Relaxed structures from a DFT study of Mg on Ga's site at the threading edge (a-type) dislocation in GaN (P63mc)

They can include metastable forms and reference structures, such as a clean host or a free molecule. Learned potentials proposed many of the starting structures, and made any amorphous part.

The defect in the dipole's cell (Ga339MgN340, charge -1), relaxed in r2SCAN:
680
Lattice="27.1054 0 -0.0001 1.511 27.6512 -0.0001 0 0 10.3674" pbc="T T T"
Ga 19.521 1.546 0
Ga 16.191 1.603 0.001
Ga 22.862 1.603 0
Ga 12.821 1.764 0.002
Ga 26.249 1.753 0.001
Ga 2.556 1.932 0.001
Ga 9.428 1.941 0.001
Ga 17.882 4.286 0
Ga 21.162 4.277 0
Ga 4.122 4.732 0.003
Ga 7.867 4.748 0.004
Ga 19.522 7.01 0.001
Ga 22.719 7.034 0
Ga 16.334 7.071 0
Ga 10.042 7.397 -0.001
Ga 17.973 9.805 0.004
Ga 21.073 9.772 0.004
Ga 14.91 9.941 0.003
Ga 24.164 9.851 0.004
Ga 27.193 10.046 0.004
Ga 11.895 10.127 0.004
Ga 8.968 10.413 -0.001
Ga 19.517 12.544 0.004
Ga 22.577 12.566 0.004
Ga 16.495 12.692 0.003
Ga 25.585 12.767 0.002
Ga 13.5 12.893 0.003
Ga 1.441 13.057 0.002
Ga 10.526 13.121 0.003
Ga 4.45 13.264 0.002
Ga 7.513 13.284 0.003
Ga 21.036 15.26 0.001
Ga 18.05 15.424 0.001
Ga 24.015 15.47 0.001
Ga 15.076 15.662 0.002
Ga 26.976 15.769 0.002
Ga 12.078 15.86 0.004
Ga 2.892 15.973 0.004
Ga 9.045 16.012 0.005
Ga 5.966 16.054 0.004
Ga 19.645 18.096 0
Ga 16.727 18.415 0.006
Ga 25.323 18.479 0.004
Ga 13.698 18.602 0.004
Ga 1.266 18.683 0.004
Ga 10.621 18.744 0.005
Ga 4.374 18.794 0.004
Ga 7.504 18.813 0.005
Ga 18.829 21.102 0.019
Ga 23.208 21.136 0
Ga 15.567 21.282 0.002
Ga 12.335 21.443 0
Ga 2.651 21.486 0
Ga 9.114 21.538 0.001
Ga 5.889 21.555 0.001
Ga 21.072 23.708 0.019
Ga 17.502 23.896 0.024
Ga 24.554 23.913 0.002
Ga 14.14 24.069 0.003
Ga 27.95 24.099 -0.001
Ga 4.196 24.24 0
Ga 10.806 24.222 0
Ga 7.505 24.281 0
Ga 19.347 26.479 0.004
Ga 22.724 26.497 0.002
Ga 15.942 26.656 0.007
Ga 26.141 26.665 0.001
Ga 2.443 26.84 0.001
Ga 12.555 26.832 0.002
Ga 5.834 26.99 0
Ga 9.176 26.987 0
N 17.976 9.812 1.949
N 21.077 9.777 1.948
N 24.17 9.857 1.948
N 11.876 10.14 1.949
N 27.211 10.054 1.946
N 3.035 10.375 1.928
N 8.941 10.415 1.928
N 5.987 10.648 1.905
N 19.524 12.557 1.939
N 22.573 12.579 1.939
N 16.5 12.699 1.944
N 25.58 12.775 1.942
N 13.505 12.908 1.947
N 1.435 13.066 1.94
N 10.53 13.131 1.942
N 4.436 13.291 1.934
N 7.524 13.311 1.934
N 21.037 15.287 1.921
N 18.043 15.42 1.933
N 24.02 15.473 1.932
N 15.074 15.671 1.945
N 26.973 15.782 1.942
N 12.082 15.874 1.946
N 2.884 15.988 1.943
N 9.053 16.027 1.944
N 5.967 16.066 1.944
N 19.575 18.088 1.91
N 22.484 18.132 1.909
N 16.673 18.413 1.94
N 25.364 18.497 1.938
N 13.673 18.613 1.946
N 1.284 18.693 1.945
N 4.38 18.798 1.948
N 7.505 18.817 1.949
N 10.615 18.752 1.948
N 18.537 21.076 1.907
N 23.467 21.177 1.929
N 15.467 21.292 1.95
N 26.583 21.34 1.947
N 17.414 23.908 1.948
N 19.523 1.529 1.966
N 16.194 1.583 1.967
N 22.868 1.585 1.966
N 26.256 1.731 1.965
N 12.812 1.751 1.966
N 2.562 1.911 1.968
N 9.418 1.925 1.969
N 5.994 2.087 1.975
N 17.882 4.276 1.962
N 21.165 4.264 1.962
N 24.477 4.339 1.962
N 14.587 4.368 1.964
N 0.733 4.497 1.965
N 11.24 4.535 1.967
N 4.168 4.707 1.974
N 7.817 4.725 1.975
N 19.524 7.007 1.956
N 22.734 7.03 1.956
N 16.322 7.071 1.957
N 25.957 7.146 1.957
N 13.12 7.209 1.959
N 2.093 7.361 1.955
N 9.89 7.41 1.957
N 5.21 7.795 1.955
N 6.779 7.805 1.956
N 14.904 9.95 1.951
N 12.301 21.443 1.953
N 2.678 21.481 1.952
N 5.895 21.548 1.955
N 9.106 21.534 1.955
N 21.188 23.685 1.958
N 24.599 23.907 1.964
N 14.105 24.061 1.961
N 27.968 24.082 1.959
N 4.2 24.222 1.96
N 10.796 24.209 1.961
N 7.502 24.267 1.961
N 19.356 26.442 1.974
N 22.744 26.487 1.97
N 26.155 26.644 1.964
N 15.922 26.654 1.968
N 2.448 26.816 1.964
N 12.545 26.816 1.965
N 5.831 26.967 1.967
N 9.176 26.967 1.967
Ga 19.886 19.935 2.49
Ga 22.12 19.967 2.487
Ga 17.852 0.651 2.591
Ga 21.201 0.678 2.593
Ga 14.468 0.826 2.595
Ga 24.59 0.826 2.593
Ga 0.89 1 2.594
Ga 11.084 1 2.595
Ga 4.308 1.169 2.592
Ga 7.68 1.17 2.592
Ga 16.219 3.429 2.594
Ga 19.519 3.373 2.594
Ga 22.834 3.425 2.594
Ga 12.88 3.586 2.595
Ga 26.187 3.566 2.594
Ga 2.484 3.75 2.598
Ga 9.499 3.765 2.599
Ga 5.995 3.964 2.599
Ga 17.908 6.117 2.595
Ga 21.134 6.104 2.595
Ga 14.686 6.211 2.595
Ga 24.375 6.177 2.594
Ga 0.529 6.332 2.594
Ga 11.449 6.374 2.594
Ga 3.818 6.53 2.595
Ga 8.174 6.55 2.596
Ga 19.519 8.845 2.597
Ga 16.401 8.912 2.598
Ga 22.649 8.867 2.597
Ga 25.757 8.981 2.599
Ga 13.323 9.052 2.599
Ga 1.699 9.186 2.6
Ga 10.29 9.242 2.6
Ga 4.61 9.551 2.594
Ga 7.377 9.567 2.593
Ga 17.978 11.646 2.597
Ga 21.056 11.607 2.596
Ga 24.13 11.69 2.596
Ga 14.943 11.794 2.597
Ga 27.149 11.897 2.595
Ga 11.944 11.992 2.596
Ga 3.005 12.197 2.595
Ga 8.971 12.237 2.596
Ga 5.986 12.404 2.596
Ga 19.51 14.377 2.592
Ga 22.573 14.398 2.592
Ga 16.496 14.535 2.593
Ga 25.578 14.609 2.592
Ga 13.519 14.758 2.594
Ga 1.434 14.898 2.594
Ga 10.526 14.965 2.596
Ga 4.444 15.096 2.597
Ga 7.504 15.117 2.597
Ga 21.037 17.089 2.576
Ga 18.053 17.245 2.585
Ga 24.007 17.295 2.586
Ga 15.12 17.521 2.593
Ga 26.933 17.62 2.593
Ga 12.109 17.714 2.594
Ga 2.858 17.812 2.595
Ga 5.949 17.888 2.596
Ga 9.048 17.852 2.596
Ga 16.97 20.248 2.577
Ga 25.074 20.316 2.584
Ga 13.85 20.45 2.586
Ga 28.219 20.517 2.587
Ga 4.304 20.626 2.591
Ga 7.5 20.647 2.592
Ga 10.686 20.584 2.59
Mg 19.198 22.92 2.556
Ga 22.927 22.958 2.578
Ga 15.756 23.123 2.577
Ga 26.327 23.158 2.584
Ga 2.564 23.31 2.588
Ga 12.424 23.276 2.588
Ga 5.863 23.382 2.59
Ga 9.14 23.369 2.59
Ga 21.071 25.531 2.585
Ga 17.579 25.693 2.587
Ga 24.484 25.734 2.588
Ga 14.203 25.89 2.589
Ga 27.889 25.912 2.59
Ga 10.835 26.049 2.591
Ga 4.168 26.061 2.591
Ga 7.505 26.109 2.591
N 17.912 6.123 4.548
N 21.129 6.112 4.548
N 14.71 6.212 4.548
N 24.35 6.182 4.547
N 0.448 6.323 4.543
N 11.533 6.361 4.545
N 3.561 6.489 4.524
N 8.436 6.508 4.525
N 19.516 8.84 4.542
N 16.402 8.902 4.542
N 22.643 8.861 4.541
N 13.34 9.037 4.541
N 25.741 8.968 4.539
N 1.661 9.166 4.535
N 10.331 9.219 4.537
N 4.538 9.536 4.506
N 7.452 9.552 4.506
N 17.967 11.628 4.536
N 21.055 11.592 4.535
N 24.139 11.672 4.535
N 14.936 11.777 4.539
N 27.156 11.88 4.536
N 11.94 11.972 4.54
N 3.002 12.19 4.527
N 8.976 12.23 4.528
N 5.987 12.368 4.516
N 19.498 14.346 4.524
N 22.587 14.368 4.523
N 16.49 14.521 4.532
N 25.588 14.596 4.531
N 13.512 14.739 4.539
N 1.442 14.886 4.534
N 10.519 14.952 4.537
N 4.451 15.079 4.531
N 7.497 15.099 4.532
N 21.037 17.012 4.493
N 18.08 17.24 4.516
N 23.989 17.288 4.515
N 15.141 17.509 4.538
N 26.92 17.608 4.536
N 12.113 17.701 4.541
N 2.854 17.802 4.539
N 9.044 17.842 4.54
N 5.945 17.881 4.54
N 20.24 19.856 4.545
N 21.81 19.87 4.538
N 17.124 20.243 4.546
N 24.937 20.302 4.541
N 13.894 20.443 4.547
N 28.178 20.517 4.546
N 4.292 20.63 4.547
N 10.696 20.584 4.547
N 7.498 20.65 4.547
N 17.848 0.695 4.559
N 21.201 0.701 4.561
N 14.469 0.85 4.56
N 24.589 0.854 4.557
N 0.889 1.029 4.558
N 11.083 1.026 4.56
N 4.313 1.203 4.563
N 7.674 1.202 4.564
N 19.521 3.394 4.555
N 22.832 3.444 4.555
N 16.218 3.45 4.555
N 12.888 3.6 4.556
N 26.179 3.585 4.555
N 2.471 3.765 4.562
N 9.511 3.777 4.564
N 5.995 4.025 4.575
N 22.875 22.961 4.563
N 15.777 23.126 4.558
N 26.306 23.169 4.554
N 2.558 23.327 4.552
N 12.431 23.288 4.554
N 5.861 23.397 4.552
N 9.14 23.382 4.552
N 21.041 25.581 4.568
N 17.601 25.739 4.561
N 24.476 25.757 4.557
N 14.203 25.916 4.556
N 27.887 25.939 4.555
N 4.171 26.089 4.557
N 7.504 26.131 4.556
N 10.83 26.074 4.557
N 19.218 22.949 4.65
Ga 4.884 7.712 5.089
Ga 7.11 7.727 5.091
Ga 19.521 1.546 5.183
Ga 16.191 1.603 5.183
Ga 22.861 1.601 5.184
Ga 12.821 1.763 5.185
Ga 26.248 1.752 5.184
Ga 2.556 1.932 5.184
Ga 9.428 1.941 5.185
Ga 5.996 2.117 5.182
Ga 17.882 4.286 5.184
Ga 21.162 4.276 5.183
Ga 14.594 4.379 5.182
Ga 24.466 4.353 5.182
Ga 0.711 4.508 5.18
Ga 11.264 4.54 5.18
Ga 4.122 4.732 5.186
Ga 7.867 4.748 5.187
Ga 19.522 7.01 5.185
Ga 22.719 7.034 5.184
Ga 16.334 7.071 5.184
Ga 25.91 7.146 5.182
Ga 13.167 7.205 5.182
Ga 1.945 7.351 5.183
Ga 10.042 7.397 5.183
Ga 17.973 9.805 5.188
Ga 21.073 9.772 5.188
Ga 14.91 9.941 5.187
Ga 24.164 9.851 5.188
Ga 27.193 10.046 5.187
Ga 11.895 10.127 5.188
Ga 3.011 10.374 5.183
Ga 8.968 10.413 5.183
Ga 5.989 10.572 5.171
Ga 19.517 12.544 5.188
Ga 22.577 12.566 5.188
Ga 16.495 12.692 5.186
Ga 25.585 12.767 5.186
Ga 13.5 12.893 5.186
Ga 1.441 13.057 5.186
Ga 10.526 13.121 5.187
Ga 4.45 13.264 5.186
Ga 7.513 13.284 5.187
Ga 21.035 15.26 5.184
Ga 18.051 15.425 5.184
Ga 24.015 15.47 5.184
Ga 15.077 15.663 5.186
Ga 26.976 15.769 5.185
Ga 12.079 15.861 5.188
Ga 2.892 15.973 5.188
Ga 9.045 16.012 5.189
Ga 5.966 16.054 5.188
Ga 19.644 18.099 5.177
Ga 22.411 18.118 5.177
Ga 16.731 18.42 5.184
Ga 25.322 18.481 5.187
Ga 13.699 18.603 5.187
Ga 1.266 18.683 5.188
Ga 10.622 18.744 5.189
Ga 4.374 18.794 5.188
Ga 7.504 18.813 5.188
Ga 18.855 21.134 5.189
Ga 23.203 21.14 5.175
Ga 15.577 21.285 5.175
Ga 26.495 21.332 5.18
Ga 12.338 21.444 5.183
Ga 2.651 21.486 5.183
Ga 9.115 21.538 5.185
Ga 5.889 21.555 5.185
Ga 21.003 23.686 5.197
Ga 17.553 23.881 5.19
Ga 24.542 23.911 5.184
Ga 14.149 24.068 5.181
Ga 27.947 24.098 5.183
Ga 4.196 24.24 5.183
Ga 10.809 24.222 5.183
Ga 7.505 24.281 5.184
Ga 19.347 26.48 5.176
Ga 22.719 26.489 5.181
Ga 15.945 26.651 5.183
Ga 26.139 26.663 5.184
Ga 2.442 26.84 5.184
Ga 12.557 26.831 5.184
Ga 5.834 26.99 5.183
Ga 9.177 26.987 5.183
N 19.522 1.528 7.149
N 22.862 1.577 7.15
N 26.254 1.728 7.149
N 17.882 4.275 7.146
N 21.165 4.263 7.145
N 24.475 4.336 7.146
N 14.586 4.368 7.147
N 0.732 4.496 7.149
N 19.524 7.007 7.14
N 22.734 7.029 7.14
N 16.322 7.071 7.141
N 25.956 7.145 7.141
N 13.12 7.209 7.143
N 2.093 7.361 7.139
N 9.891 7.41 7.14
N 5.21 7.794 7.139
N 6.78 7.804 7.14
N 17.976 9.812 7.133
N 21.077 9.777 7.132
N 24.17 9.858 7.131
N 14.905 9.95 7.134
N 11.876 10.141 7.133
N 27.21 10.054 7.13
N 3.035 10.375 7.111
N 8.941 10.415 7.112
N 5.987 10.648 7.088
N 19.524 12.558 7.123
N 22.572 12.58 7.122
N 16.501 12.7 7.128
N 25.58 12.775 7.125
N 13.506 12.91 7.131
N 1.435 13.066 7.124
N 10.53 13.132 7.126
N 4.437 13.291 7.117
N 7.524 13.311 7.118
N 21.035 15.29 7.105
N 18.044 15.424 7.117
N 24.02 15.472 7.116
N 15.078 15.677 7.129
N 26.972 15.781 7.126
N 12.083 15.875 7.13
N 2.884 15.988 7.126
N 9.054 16.028 7.128
N 5.967 16.066 7.127
N 19.569 18.103 7.092
N 22.484 18.127 7.09
N 16.685 18.43 7.121
N 25.363 18.496 7.122
N 13.678 18.616 7.129
N 1.284 18.693 7.128
N 4.38 18.799 7.131
N 7.506 18.818 7.133
N 10.618 18.753 7.132
N 18.577 21.143 7.13
N 23.466 21.172 7.106
N 15.48 21.294 7.127
N 26.58 21.339 7.13
N 12.308 21.443 7.136
N 2.677 21.481 7.136
N 5.896 21.548 7.138
N 9.109 21.534 7.138
N 24.569 23.901 7.148
N 14.127 24.06 7.143
N 27.961 24.081 7.143
N 4.199 24.222 7.144
N 10.802 24.208 7.145
N 7.504 24.267 7.145
N 15.935 26.636 7.149
N 26.147 26.638 7.148
N 2.445 26.814 7.148
N 12.55 26.812 7.149
N 16.193 1.583 7.15
N 12.815 1.744 7.15
N 2.561 1.91 7.152
N 9.42 1.923 7.153
N 5.994 2.086 7.159
N 11.241 4.533 7.151
N 4.168 4.707 7.158
N 7.817 4.724 7.159
N 21.05 23.64 7.182
N 17.499 23.882 7.167
N 19.352 26.455 7.151
N 22.724 26.464 7.153
N 5.831 26.966 7.151
N 9.177 26.966 7.151
Ga 19.905 19.932 7.685
Ga 22.133 19.958 7.67
Ga 17.851 0.66 7.776
Ga 21.195 0.668 7.775
Ga 14.472 0.819 7.777
Ga 24.587 0.822 7.777
Ga 0.889 0.999 7.778
Ga 11.085 0.998 7.779
Ga 4.308 1.168 7.776
Ga 7.681 1.169 7.776
Ga 16.218 3.429 7.778
Ga 19.52 3.373 7.777
Ga 22.832 3.421 7.777
Ga 12.882 3.582 7.778
Ga 26.186 3.564 7.778
Ga 2.483 3.749 7.782
Ga 9.499 3.764 7.782
Ga 5.995 3.963 7.783
Ga 17.908 6.117 7.779
Ga 21.135 6.103 7.778
Ga 14.686 6.21 7.778
Ga 24.374 6.175 7.778
Ga 0.529 6.331 7.777
Ga 11.449 6.373 7.778
Ga 3.818 6.529 7.779
Ga 8.175 6.549 7.78
Ga 19.519 8.845 7.781
Ga 16.401 8.912 7.782
Ga 22.649 8.867 7.781
Ga 25.756 8.98 7.782
Ga 13.323 9.053 7.782
Ga 1.699 9.186 7.783
Ga 10.291 9.242 7.784
Ga 4.61 9.551 7.777
Ga 7.377 9.567 7.777
Ga 17.978 11.646 7.78
Ga 21.056 11.607 7.779
Ga 24.129 11.69 7.78
Ga 14.944 11.795 7.78
Ga 27.149 11.896 7.779
Ga 11.945 11.993 7.779
Ga 3.005 12.197 7.779
Ga 8.972 12.237 7.779
Ga 5.986 12.404 7.779
Ga 19.509 14.378 7.776
Ga 22.572 14.399 7.776
Ga 16.497 14.537 7.777
Ga 25.578 14.608 7.776
Ga 13.522 14.761 7.778
Ga 1.434 14.898 7.778
Ga 10.527 14.966 7.779
Ga 4.444 15.096 7.781
Ga 7.505 15.117 7.781
Ga 21.033 17.092 7.758
Ga 18.054 17.248 7.771
Ga 24.008 17.293 7.77
Ga 15.127 17.528 7.775
Ga 26.933 17.62 7.777
Ga 12.112 17.715 7.778
Ga 2.858 17.812 7.779
Ga 5.949 17.888 7.779
Ga 9.05 17.853 7.779
Ga 16.971 20.258 7.769
Ga 25.076 20.314 7.768
Ga 13.855 20.451 7.769
Ga 28.218 20.518 7.771
Ga 4.304 20.627 7.774
Ga 7.501 20.648 7.775
Ga 10.689 20.585 7.774
Ga 19.152 22.906 7.79
Ga 22.908 22.932 7.769
Ga 15.758 23.113 7.768
Ga 26.317 23.156 7.766
Ga 2.561 23.31 7.771
Ga 12.432 23.275 7.771
Ga 5.863 23.382 7.774
Ga 9.143 23.369 7.774
Ga 21.037 25.538 7.774
Ga 17.597 25.71 7.778
Ga 24.475 25.728 7.773
Ga 14.206 25.889 7.775
Ga 27.886 25.91 7.774
Ga 10.837 26.048 7.775
Ga 4.167 26.06 7.774
Ga 7.506 26.109 7.775
N 17.848 0.693 9.745
N 21.202 0.703 9.741
N 14.469 0.851 9.741
N 24.589 0.854 9.74
N 0.889 1.029 9.742
N 11.083 1.026 9.743
N 4.313 1.203 9.747
N 7.674 1.202 9.747
N 16.218 3.45 9.739
N 19.521 3.394 9.739
N 22.832 3.445 9.738
N 12.888 3.601 9.739
N 26.179 3.586 9.738
N 2.471 3.765 9.746
N 9.511 3.777 9.747
N 17.912 6.123 9.732
N 21.129 6.112 9.732
N 14.71 6.212 9.731
N 24.35 6.182 9.73
N 0.448 6.323 9.727
N 11.533 6.361 9.728
N 3.561 6.489 9.708
N 8.436 6.508 9.709
N 19.516 8.84 9.725
N 16.402 8.902 9.725
N 22.643 8.861 9.724
N 13.34 9.037 9.724
N 25.741 8.969 9.722
N 1.661 9.166 9.719
N 10.331 9.219 9.72
N 4.538 9.536 9.689
N 7.452 9.552 9.69
N 17.967 11.628 9.719
N 21.055 11.592 9.719
N 24.139 11.672 9.718
N 14.936 11.777 9.722
N 27.156 11.88 9.72
N 11.939 11.972 9.723
N 3.002 12.19 9.71
N 8.976 12.23 9.712
N 5.987 12.368 9.7
N 19.498 14.346 9.707
N 22.587 14.368 9.707
N 16.49 14.521 9.716
N 25.588 14.596 9.715
N 13.512 14.738 9.722
N 1.442 14.886 9.717
N 10.518 14.952 9.72
N 4.451 15.079 9.715
N 7.497 15.099 9.716
N 21.037 17.011 9.675
N 18.08 17.241 9.7
N 23.989 17.287 9.699
N 15.139 17.507 9.72
N 26.92 17.608 9.719
N 12.112 17.7 9.724
N 2.854 17.802 9.722
N 9.044 17.842 9.724
N 5.945 17.881 9.723
N 20.243 19.853 9.723
N 21.816 19.868 9.721
N 17.106 20.238 9.717
N 24.939 20.301 9.725
N 13.89 20.442 9.73
N 28.179 20.517 9.729
N 4.292 20.63 9.73
N 10.694 20.583 9.731
N 7.497 20.65 9.73
N 22.889 22.955 9.733
N 15.761 23.119 9.731
N 26.309 23.168 9.734
N 2.558 23.327 9.735
N 12.428 23.288 9.735
N 5.861 23.397 9.735
N 9.139 23.382 9.735
N 21.042 25.589 9.745
N 17.6 25.745 9.74
N 24.476 25.758 9.741
N 14.203 25.915 9.74
N 27.887 25.939 9.739
N 4.171 26.089 9.74
N 7.504 26.131 9.74
N 10.83 26.074 9.741
N 5.995 4.025 9.759
N 19.209 22.94 9.771
Ga 4.884 7.712 10.273
Ga 7.11 7.727 10.274
Ga 5.996 2.117 10.366
Ga 14.594 4.379 10.366
Ga 24.466 4.353 10.366
Ga 0.711 4.508 10.364
Ga 11.264 4.54 10.364
Ga 25.91 7.146 10.366
Ga 13.167 7.205 10.366
Ga 1.945 7.351 10.366
Ga 3.011 10.374 10.366
Ga 5.989 10.572 10.355
Ga 22.411 18.116 10.364
Ga 26.497 21.332 10.365
